Relaxed surfaces of BiAuCs2 (Cmcm)

Miller indices refer to the conventional cell with roughly a = 15.6 Å, b = 15.6 Å, c = 12.2 Å. A slab's termination, or an adsorbate's site, needn't be the most stable one. Unless it was free, the lattice is the bulk crystal's, which may come from another functional.

A (001) slab (8 Au, 8 Bi and 16 Cs atoms), relaxed in r2SCAN with the first 8 atoms held:
32
Lattice="10.9476 0 0 0.0083 10.9476 0 0 0 26.8254" pbc="T T F"
Cs 4.07 6.883 12.272
Cs 4.077 1.307 12.404
Cs 9.646 6.871 12.404
Cs 9.601 1.348 12.456
Cs 1.31 4.076 14.421
Cs 1.355 9.6 14.37
Cs 6.878 9.641 14.421
Cs 6.886 4.065 14.554
Cs 9.55 1.398 8.146
Cs 4.127 1.362 8.257
Cs 9.59 6.821 8.257
Cs 4.104 6.849 8.496
Bi 1.401 4.149 10.229
Bi 6.806 9.549 10.229
Bi 1.401 9.554 10.18
Au 1.4 1.378 10.284
Au 9.577 9.549 10.284
Au 6.803 1.372 10.384
Bi 6.805 4.146 10.425
Au 9.579 4.145 10.384
Au 1.377 6.802 16.442
Bi 4.151 6.801 16.4
Au 4.152 9.575 16.442
Au 1.379 1.399 16.542
Au 9.556 9.57 16.542
Bi 4.15 1.398 16.596
Bi 9.555 1.394 16.646
Bi 9.554 6.798 16.596
Cs 6.852 4.099 18.33
Cs 1.365 4.126 18.569
Cs 6.828 9.585 18.569
Cs 1.406 9.549 18.679

A (111) slab (16 Au, 16 Bi and 32 Cs atoms), relaxed in r2SCAN with the first 28 atoms held:
64
Lattice="10.9476 0 0 -0.0083 16.5105 0 0 0 32.1733" pbc="T T F"
Bi 6.793 6.821 13.046
Au 4.145 15.11 13.008
Au 9.537 15.125 12.991
Bi 1.399 6.805 13.064
Au 9.567 6.817 13.05
Cs 9.638 3.458 13.704
Cs 4.062 3.549 13.801
Cs 6.87 0.111 14.44
Cs 1.346 0.177 14.444
Au 1.392 13.269 15.087
Bi 4.165 13.267 15.089
Bi 9.559 13.281 15.072
Cs 1.301 9.937 15.71
Cs 6.878 10.044 15.788
Cs 4.062 6.467 16.385
Cs 9.638 6.574 16.464
Bi 1.381 3.229 17.101
Bi 6.774 3.244 17.084
Au 9.548 3.242 17.087
Cs 9.593 16.333 17.73
Cs 4.069 16.399 17.734
Cs 6.878 12.961 18.373
Cs 1.301 13.052 18.469
Au 1.372 9.693 19.123
Bi 4.146 9.69 19.127
Bi 9.54 9.705 19.11
Au 1.402 1.385 19.183
Au 6.794 1.401 19.165
Cs 9.548 14.075 8.271
Cs 4.144 13.379 8.467
Cs 4.319 8.007 8.793
Bi 1.498 10.508 8.942
Au 9.729 10.841 9.036
Bi 6.977 10.731 9.079
Cs 9.473 7.454 9.322
Cs 6.796 2.915 10.172
Cs 1.364 3.759 10.291
Au 1.338 0.443 10.846
Bi 4.081 0.415 10.926
Bi 9.54 0.48 10.941
Au 1.47 8.512 10.882
Au 6.845 8.854 11.154
Cs 1.32 13.515 11.613
Cs 6.874 13.355 11.952
Cs 9.778 10.274 12.426
Cs 3.999 10.108 12.473
Cs 1.161 6.236 19.747
Cs 6.94 6.402 19.701
Cs 4.065 3.155 20.222
Cs 9.62 2.995 20.56
Au 4.094 7.657 21.019
Bi 1.399 16.031 21.233
Bi 6.858 16.095 21.247
Au 9.469 7.998 21.292
Au 9.601 16.068 21.328
Cs 9.575 12.752 21.882
Cs 4.143 13.595 22.001
Cs 1.466 9.057 22.851
Au 1.21 5.669 23.138
Bi 3.962 5.779 23.095
Bi 9.441 6.003 23.231
Cs 6.62 8.504 23.38
Cs 6.796 3.132 23.707
Cs 1.392 2.435 23.902

A (223) slab (32 Au, 32 Bi and 64 Cs atoms), relaxed in r2SCAN with the first 36 atoms held:
128
Lattice="10.9476 0 0 -0.0249 41.1051 0 0 0 29.7731" pbc="T T F"
Au 4.145 15.42 13.237
Au 9.537 15.439 13.222
Au 6.778 25.685 13.245
Au 1.385 25.666 13.259
Cs 4.062 6.277 14.822
Cs 1.33 30.294 14.841
Bi 9.524 33.834 14.846
Cs 6.861 37.171 14.773
Cs 9.576 40.604 14.816
Cs 4.053 40.668 14.832
Bi 1.381 2.962 14.879
Bi 6.774 2.98 14.865
Au 9.548 2.977 14.867
Cs 9.638 6.366 14.921
Cs 1.301 9.813 14.852
Au 1.392 13.202 14.906
Bi 4.165 13.199 14.908
Bi 9.559 13.217 14.895
Cs 6.862 16.616 14.941
Cs 9.63 20.043 14.887
Bi 1.391 23.45 14.927
Bi 6.785 23.469 14.913
Au 9.559 23.465 14.916
Cs 4.061 26.992 14.866
Cs 9.584 26.99 14.932
Cs 6.854 30.293 14.907
Au 1.356 33.819 14.857
Bi 4.129 33.815 14.86
Cs 1.285 37.242 14.886
Cs 6.878 9.902 14.951
Cs 1.338 16.68 14.958
Cs 4.053 20.113 15
Au 6.794 0.759 16.536
Au 4.137 31.599 16.528
Au 9.529 31.618 16.514
Au 1.402 0.74 16.551
Cs 4.477 9.414 7.584
Cs 6.689 40.019 7.835
Cs 9.527 8.766 7.972
Cs 1.442 39.452 8.121
Cs 6.914 4.263 8.241
Cs 1.649 5.142 8.268
Bi 9.489 1.483 8.441
Bi 1.62 11.658 8.371
Bi 7.116 12.118 8.387
Cs 9.495 15.44 8.374
Bi 4.005 1.81 8.549
Au 9.872 12.117 8.472
Cs 4.153 14.664 8.462
Au 1.25 1.833 8.571
Au 1.545 9.261 9.793
Au 9.529 40.27 9.966
Au 6.924 9.886 10.056
Au 4.141 40.667 10.148
Cs 4.11 25.282 11.004
Cs 6.788 20.202 11.303
Cs 4.087 30.496 11.336
Cs 6.906 35.472 11.278
Bi 6.842 7.444 11.392
Cs 9.514 24.658 11.4
Au 9.597 7.33 11.473
Cs 1.318 14.117 11.536
Au 1.333 17.625 11.481
Bi 4.256 38.262 11.509
Cs 9.844 3.927 11.587
Bi 1.423 7.192 11.636
Bi 4.074 17.626 11.573
Bi 9.538 17.691 11.605
Cs 1.363 20.93 11.568
Bi 1.346 27.889 11.581
Bi 6.828 27.952 11.628
Au 9.563 28.04 11.605
Cs 1.738 34.943 11.571
Bi 9.693 38.024 11.558
Au 1.497 38.24 11.588
Cs 4.027 10.539 11.7
Cs 9.876 10.798 11.66
Cs 9.615 31.296 11.65
Cs 6.998 0.423 11.791
Cs 1.256 0.558 11.774
Cs 4.096 3.956 11.831
Cs 6.879 13.829 11.874
Cs 4.061 2.35 17.899
Cs 6.843 12.223 17.942
Cs 9.683 15.621 17.999
Cs 3.942 15.756 17.983
Cs 1.063 5.381 18.113
Cs 6.912 5.64 18.074
Bi 9.516 8.987 18.137
Cs 1.3 25.988 18.123
Bi 4.086 29.332 18.145
Cs 9.622 2.062 18.237
Cs 1.095 12.252 18.186
Au 9.417 19.044 18.185
Bi 1.222 19.26 18.216
Cs 9.176 22.342 18.202
Au 1.351 29.245 18.169
Bi 9.569 29.395 18.192
Cs 9.552 36.354 18.205
Bi 1.376 39.593 18.168
Bi 6.84 39.659 18.2
Au 1.343 8.849 18.3
Bi 6.659 19.022 18.264
Au 9.582 39.659 18.292
Bi 4.097 8.735 18.381
Cs 6.827 26.788 18.437
Cs 1.401 32.626 18.373
Cs 4.008 21.812 18.495
Cs 4.126 37.082 18.47
Cs 6.804 32.002 18.769
Au 6.774 16.617 19.625
Au 4.016 6.293 19.717
Au 1.385 17.014 19.807
Au 9.394 6.918 19.98
Au 9.69 14.346 21.202
Bi 6.934 14.369 21.225
Cs 6.786 1.515 21.311
Au 1.067 4.062 21.301
Bi 1.45 14.696 21.332
Cs 1.444 0.739 21.399
Bi 3.824 4.061 21.386
Bi 9.319 4.521 21.402
Cs 9.29 11.037 21.505
Cs 4.025 11.916 21.532
Cs 9.473 17.832 21.652
Cs 1.412 7.413 21.801
Cs 4.225 17.265 21.938
Cs 6.462 6.765 22.189

A (112) slab (16 Au, 16 Bi and 32 Cs atoms), relaxed in r2SCAN with the first 28 atoms held:
64
Lattice="10.9476 0 0 -0.0166 25.1425 0 0 0 26.8011" pbc="T T F"
Au 1.394 9.834 11.398
Au 6.786 9.855 11.386
Au 1.383 22.404 11.399
Bi 4.157 22.401 11.4
Bi 9.55 22.42 11.389
Cs 6.87 0.642 11.88
Cs 1.346 0.703 11.905
Cs 9.638 4.046 12.275
Cs 4.062 4.101 12.396
Bi 6.793 7.439 12.749
Bi 1.399 7.419 12.761
Au 9.567 7.435 12.752
Cs 4.069 10.938 13.164
Cs 9.593 10.927 13.23
Cs 1.338 14.215 13.571
Cs 6.862 14.205 13.637
Au 1.364 17.708 14.049
Bi 9.532 17.723 14.04
Bi 4.138 17.703 14.052
Cs 6.869 21.042 14.405
Cs 1.293 21.097 14.526
Cs 9.584 24.439 14.896
Cs 4.061 24.5 14.921
Bi 1.381 2.722 15.412
Bi 6.774 2.741 15.401
Au 9.548 2.739 15.403
Au 4.145 15.288 15.415
Au 9.537 15.308 15.404
Cs 6.787 24.611 7.826
Cs 1.365 23.931 8.108
Bi 9.562 2.121 8.708
Au 1.346 2.223 8.806
Cs 6.845 4.73 8.755
Bi 4.089 2.189 8.896
Cs 1.411 5.474 9.099
Cs 4.129 9.757 9.099
Cs 9.516 9.071 9.422
Bi 1.359 12.251 10.02
Au 9.515 24.83 10.047
Bi 6.842 12.315 10.077
Au 9.577 12.389 10.056
Cs 4.098 14.861 10.088
Au 4.135 24.851 10.141
Cs 9.609 15.598 10.519
Cs 6.877 19.684 10.838
Cs 1.704 19.152 10.94
Cs 9.227 5.99 15.861
Cs 4.054 5.459 15.963
Cs 1.322 9.544 16.282
Au 6.796 0.292 16.66
Cs 6.833 10.281 16.713
Au 1.354 12.753 16.745
Bi 4.089 12.828 16.724
Au 1.416 0.313 16.754
Bi 9.572 12.891 16.781
Cs 1.415 16.071 17.379
Cs 6.802 15.386 17.703
Cs 9.52 19.669 17.702
Bi 6.842 22.954 17.905
Cs 4.086 20.413 18.047
Au 9.585 22.92 17.995
Bi 1.369 23.022 18.093
Cs 9.566 1.212 18.693
Cs 4.144 0.531 18.975
